Relaxed crystal structures

La2Cu2O5 (Pbam), relaxed in r2SCAN:
{"group": "Pbam", "cell": {"a": 5.47, "b": 10.504, "c": 3.887}, "sites": [["La", "4g", 0.1936, 0.138, 0], ["Cu", "4h", 0.2061, 0.3946, 0.5], ["O", "2b", 0, 0, 0.5], ["O", "4g", 0.2143, 0.3965, 0], ["O", "4h", 0.0764, 0.7107, 0.5]]}

Ba2Cu2O5 (Pbam), relaxed in r2SCAN:
{"group": "Pbam", "cell": {"a": 5.758, "b": 11.417, "c": 3.808}, "sites": [["Ba", "4g", 0.2472, 0.134, 0], ["Cu", "4h", 0.2726, 0.3762, 0.5], ["O", "2b", 0, 0, 0.5], ["O", "4g", 0.243, 0.3946, 0], ["O", "4h", -0.0362, 0.7311, 0.5]]}

Ag2Cu2O5 (P42/m), relaxed in r2SCAN:
{"group": "P4_2/m", "cell": {"a": 6.686, "c": 5.164}, "sites": [["Ag", "4j", 0.1152, 0.2202, 0], ["Cu", "4j", 0.3395, 0.6119, 0], ["O", "2e", 0, 0, 0.25], ["O", "8k", 0.226, 0.4405, 0.2441]]}

Sr2Cu2O5 (P4/mmm), relaxed in r2SCAN:
{"group": "P4/mmm", "cell": {"a": 3.827, "c": 7.596}, "sites": [["Sr", "1a", 0, 0, 0], ["Sr", "1b", 0, 0, 0.5], ["Cu", "2h", 0.5, 0.5, 0.2487], ["O", "1c", 0.5, 0.5, 0], ["O", "4i", 0, 0.5, 0.276]]}

Ba2Cu2O5 (Pmmm), relaxed in r2SCAN:
{"group": "Pmmm", "cell": {"a": 3.836, "b": 3.823, "c": 8.667}, "sites": [["Ba", "2t", 0.5, 0.5, 0.264], ["Cu", "1a", 0, 0, 0], ["Cu", "1c", 0, 0, 0.5], ["O", "1e", 0, 0.5, 0], ["O", "2q", 0, 0, 0.2089], ["O", "1d", 0.5, 0, 0.5], ["O", "1g", 0, 0.5, 0.5]]}

Sr2Cu2O5 (Pmmm), relaxed in r2SCAN:
{"group": "Pmmm", "cell": {"a": 3.714, "b": 3.796, "c": 7.888}, "sites": [["Sr", "2t", 0.5, 0.5, 0.2672], ["Cu", "1a", 0, 0, 0], ["Cu", "1c", 0, 0, 0.5], ["O", "1e", 0, 0.5, 0], ["O", "2q", 0, 0, 0.2338], ["O", "1d", 0.5, 0, 0.5], ["O", "1g", 0, 0.5, 0.5]]}

Sr2Cu2O5 (Pmma), relaxed in r2SCAN:
{"group": "Pmma", "cell": {"a": 7.327, "b": 8.336, "c": 3.704}, "sites": [["Sr", "4k", 0.25, 0.2708, 0.4974], ["Cu", "2a", 0, 0, 0], ["Cu", "2b", 0, 0.5, 0], ["O", "2e", 0.25, 0, 0.1508], ["O", "4g", 0, 0.2196, 0], ["O", "2d", 0, 0.5, 0.5], ["O", "2f", 0.25, 0.5, 0.0047]]}

Sr2Cu2O5 (Pmma), relaxed in PBEsol:
{"group": "Pmma", "cell": {"a": 7.372, "b": 8.095, "c": 3.724}, "sites": [["Sr", "4k", 0.25, 0.2722, 0.4984], ["Cu", "2a", 0, 0, 0], ["Cu", "2b", 0, 0.5, 0], ["O", "2e", 0.25, 0, 0.1371], ["O", "4g", 0, 0.2276, 0], ["O", "2d", 0, 0.5, 0.5], ["O", "2f", 0.25, 0.5, 0.0069]]}

Sr2Cu2O5 (Ima2), relaxed in PBEsol:
{"group": "Ima2", "cell": {"a": 15.61, "b": 5.42, "c": 5.446}, "sites": [["Sr", "8c", 0.1093, 0.0034, 0.5], ["Cu", "4a", 0, 0, 0.0008], ["Cu", "4b", 0.25, 0.9424, 0.9763], ["O", "8c", 0.9972, 0.2519, 0.2479], ["O", "8c", 0.1368, 0.0244, 0.0099], ["O", "4b", 0.25, 0.8611, 0.6512]]}

Sr2Cu2O5 (Aem2), relaxed in r2SCAN:
{"group": "Aem2", "cell": {"a": 3.703, "b": 7.308, "c": 16.742}, "sites": [["Sr", "4c", 0.4952, 0.25, 0], ["Sr", "4c", 0.4968, 0.25, 0.2703], ["Cu", "4a", 0, 0, 0.1359], ["Cu", "4a", 0, 0, 0.3818], ["O", "4a", 0, 0, 0.0269], ["O", "4a", 0, 0, 0.2455], ["O", "4b", 0.5, 0, 0.384], ["O", "4c", 0.0002, 0.25, 0.3879], ["O", "4c", 0.1542, 0.25, 0.1361]]}

Sr2Cu2O5 (P4/mmm), relaxed in PBEsol:
{"group": "P4/mmm", "cell": {"a": 5.484, "c": 3.643}, "sites": [["Sr", "2e", 0, 0.5, 0.5], ["Cu", "1a", 0, 0, 0], ["Cu", "1c", 0.5, 0.5, 0], ["O", "1b", 0, 0, 0.5], ["O", "4j", 0.2623, 0.2623, 0]]}

Sr2Cu2O5 (Cmcm), relaxed in r2SCAN:
{"group": "Cmcm", "cell": {"a": 8.708, "b": 7.231, "c": 7.26}, "sites": [["Sr", "8g", 0.2455, 0.248, 0.25], ["Cu", "4a", 0, 0, 0], ["Cu", "4b", 0, 0.5, 0], ["O", "4c", 0, -0.0657, 0.25], ["O", "8f", 0, 0.2507, 0.0567], ["O", "8e", 0.2901, 0, 0]]}

Sr2Cu2O5 (P2/m), relaxed in PBEsol:
{"group": "P2/m", "cell": {"a": 5.37, "b": 3.78, "c": 10.753, "beta": 91.89}, "sites": [["Sr", "1e", 0.5, 0.5, 0], ["Sr", "1h", 0.5, 0.5, 0.5], ["Sr", "2n", 0.9638, 0.5, 0.2576], ["Cu", "1a", 0, 0, 0], ["Cu", "1c", 0, 0, 0.5], ["Cu", "2m", 0.4886, 0, 0.2479], ["O", "1b", 0, 0.5, 0], ["O", "1f", 0, 0.5, 0.5], ["O", "2n", 0.4449, 0.5, 0.2274], ["O", "2m", 0.7371, 0, 0.1129], ["O", "2m", 0.2276, 0, 0.3562], ["O", "2m", 0.735, 0, 0.3804]]}

Ca2Cu2O5 (Cmcm), relaxed in r2SCAN:
{"group": "Cmcm", "cell": {"a": 8.559, "b": 6.924, "c": 7}, "sites": [["Ca", "8g", 0.2407, 0.2515, 0.25], ["Cu", "4a", 0, 0, 0], ["Cu", "4b", 0, 0.5, 0], ["O", "4c", 0, -0.0969, 0.25], ["O", "8f", 0, 0.2503, 0.0772], ["O", "8e", 0.2846, 0, 0]]}
